Relaxed surfaces of PdTe2 (Pa-3)

Miller indices refer to the conventional cell with roughly a = 6.6 Å. A slab's termination, or an adsorbate's site, needn't be the most stable one. Unless it was free, the lattice is the bulk crystal's, which may come from another functional.

A (110) slab (8 Pd and 16 Te atoms), relaxed in r2SCAN:
24
Lattice="6.6668 0 0 0 9.4282 0 0 0 23.6708" pbc="T T F"
Te 6.339 7.089 7.352
Te 2.449 5.839 8.247
Te 4.237 3.566 8.312
Pd 0.022 4.722 8.592
Pd 6.49 9.294 8.719
Te 3.923 0.003 9.297
Te 0.799 2.294 9.358
Pd 3.333 2.363 10.62
Pd 3.258 7.044 10.635
Te 5.749 5.905 10.824
Te 0.863 8.232 10.837
Te 5.87 2.362 11.784
Te 2.537 4.709 11.887
Te 2.416 1.167 12.847
Te 4.197 8.267 12.834
Pd 6.592 0.027 13.036
Pd 0 4.709 13.051
Te 4.133 4.777 14.312
Te 0.59 7.069 14.373
Pd 3.157 7.205 14.951
Pd 3.355 2.349 15.079
Te 5.783 1.232 15.423
Te 0.904 3.506 15.358
Te 3.006 9.41 16.319

A (110) slab with H added as an adsorbate (1 H, 8 Pd and 16 Te atoms), relaxed in r2SCAN with the first 13 atoms held:
25
Lattice="6.6668 0 0 0 9.4282 0 0 0 23.6708" pbc="T T F"
Te 6.339 7.089 6.102
Te 2.449 5.839 6.997
Te 4.237 3.566 7.062
Pd 0.022 4.722 7.342
Pd 6.49 9.294 7.469
Te 3.923 0.003 8.047
Te 0.799 2.294 8.108
Pd 3.333 2.363 9.37
Pd 3.258 7.044 9.385
Te 5.749 5.905 9.574
Te 0.863 8.232 9.587
Te 5.87 2.362 10.534
Te 2.537 4.709 10.637
Te 2.394 1.163 11.584
Te 4.163 8.252 11.623
Pd 6.576 0.026 11.756
Pd 6.624 4.699 11.805
Te 4.025 4.782 13.101
Te 0.501 7.06 13.106
Pd 3.06 7.213 13.736
Pd 3.225 2.326 13.894
Te 5.729 1.342 14.046
Te 0.81 3.514 14.153
H 1.099 0.062 15.193
Te 2.776 9.41 15.267

A (110) slab with H added as an adsorbate (1 H, 8 Pd and 16 Te atoms), relaxed in r2SCAN with the first 13 atoms held:
25
Lattice="6.6668 0 0 0 9.4282 0 0 0 23.6708" pbc="T T F"
Te 6.339 7.089 6.102
Te 2.449 5.839 6.997
Te 4.237 3.566 7.062
Pd 0.022 4.722 7.342
Pd 6.49 9.294 7.469
Te 3.923 0.003 8.047
Te 0.799 2.294 8.108
Pd 3.333 2.363 9.37
Pd 3.258 7.044 9.385
Te 5.749 5.905 9.574
Te 0.863 8.232 9.587
Te 5.87 2.362 10.534
Te 2.537 4.709 10.637
Te 2.402 1.147 11.594
Te 4.163 8.274 11.59
Pd 6.572 0.015 11.805
Pd 6.663 4.715 11.8
Te 4.15 4.772 13.041
Te 0.601 7.079 13.075
Pd 3.373 2.348 13.823
Pd 3.191 7.174 13.793
Te 0.929 3.508 14.1
Te 5.785 1.216 14.187
H 2.67 6.568 15.136
Te 3.165 9.419 15.171

A (110) slab with H added as an adsorbate (1 H, 8 Pd and 16 Te atoms), relaxed in r2SCAN with the first 13 atoms held:
25
Lattice="6.6668 0 0 0 9.4282 0 0 0 23.6708" pbc="T T F"
Te 6.339 7.089 6.102
Te 2.449 5.839 6.997
Te 4.237 3.566 7.062
Pd 0.022 4.722 7.342
Pd 6.49 9.294 7.469
Te 3.923 0.003 8.047
Te 0.799 2.294 8.108
Pd 3.333 2.363 9.37
Pd 3.258 7.044 9.385
Te 5.749 5.905 9.574
Te 0.863 8.232 9.587
Te 5.87 2.362 10.534
Te 2.537 4.709 10.637
Te 4.186 8.291 11.546
Te 2.418 1.169 11.601
Pd 6.602 0.024 11.788
Pd 0.017 4.734 11.821
Te 4.135 4.755 13.045
Te 0.673 7.099 13.11
Pd 3.366 2.331 13.845
Pd 3.302 7.202 13.76
Te 0.92 3.506 14.114
Te 5.789 1.236 14.185
H 4.749 7.335 14.359
Te 2.991 9.423 15.162

A (110) slab with CO added as an adsorbate (1 C, 1 O, 8 Pd and 16 Te atoms), relaxed in r2SCAN with the first 13 atoms held:
26
Lattice="6.6668 0 0 0 9.4282 0 0 0 23.6708" pbc="T T F"
Te 6.339 7.089 6.102
Te 2.449 5.839 6.997
Te 4.237 3.566 7.062
Pd 0.022 4.722 7.342
Pd 6.49 9.294 7.469
Te 3.923 0.003 8.047
Te 0.799 2.294 8.108
Pd 3.333 2.363 9.37
Pd 3.258 7.044 9.385
Te 5.749 5.905 9.574
Te 0.863 8.232 9.587
Te 5.87 2.362 10.534
Te 2.537 4.709 10.637
Te 2.409 1.125 11.584
Te 4.144 8.234 11.694
Pd 6.559 0.043 11.808
Pd 0.022 4.714 11.78
Te 4.202 4.737 12.982
Te 0.586 7.1 13.006
Pd 3.394 2.384 13.802
Pd 3.239 7.153 13.942
Te 0.959 3.549 14.09
Te 5.803 1.262 14.198
Te 3.18 0.111 15.204
C 2.993 6.381 15.696
O 2.853 5.976 16.748

A (110) slab with CO added as an adsorbate (1 C, 1 O, 8 Pd and 16 Te atoms), relaxed in r2SCAN with the first 13 atoms held:
26
Lattice="6.6668 0 0 0 9.4282 0 0 0 23.6708" pbc="T T F"
Te 6.339 7.089 6.102
Te 2.449 5.839 6.997
Te 4.237 3.566 7.062
Pd 0.022 4.722 7.342
Pd 6.49 9.294 7.469
Te 3.923 0.003 8.047
Te 0.799 2.294 8.108
Pd 3.333 2.363 9.37
Pd 3.258 7.044 9.385
Te 5.749 5.905 9.574
Te 0.863 8.232 9.587
Te 5.87 2.362 10.534
Te 2.537 4.709 10.637
Te 2.419 1.143 11.589
Te 4.18 8.266 11.61
Pd 6.593 0.017 11.769
Pd 6.658 4.718 11.823
Te 4.084 4.722 13.04
Te 0.718 7.098 13.096
Pd 3.241 2.32 13.875
Pd 3.258 7.176 14.006
Te 5.71 1.276 14.139
Te 0.779 3.488 14.156
Te 2.369 0.075 15.074
C 4.51 7.11 15.467
O 5.164 7.09 16.398
